Relaxed point defects in La2InGe2 (P4/mbm)

Each is one defect in a periodic cell, named by the atoms that it adds and removes. Nearby atoms may have rearranged, and its site needn't be the most stable one. Unless it was free, the lattice is the bulk crystal's, which may come from another functional.

One interstitial H atom (Ge8HIn4La8), relaxed in r2SCAN with the lattice free:
21
Lattice="0 0 8.9019 0 -7.7263 4.4509 7.7263 7.7263 -8.9019" pbc="T T T"
Ge 6.851 4.805 -6.702
La 6.321 2.556 -4.456
Ge 4.764 0.953 -2.251
Ge 6.849 4.815 -2.227
La 5.308 -1.311 -0.014
La 2.515 1.482 -0.005
La 6.374 2.496 -0.014
Ge 0.913 -4.696 2.224
In 3.881 -3.804 2.224
Ge 2.998 -0.834 2.2
Ge 4.773 0.955 2.224
La 1.388 -2.377 4.437
La 5.248 -1.364 4.446
La 2.455 1.429 4.437
In 0.018 -7.667 6.435
Ge 0.911 -4.687 6.651
In 3.881 -3.804 6.675
Ge 2.989 -0.836 6.675
H 0.018 -7.667 8.551
La 1.441 -2.437 8.897
In 0.018 -7.667 11.292
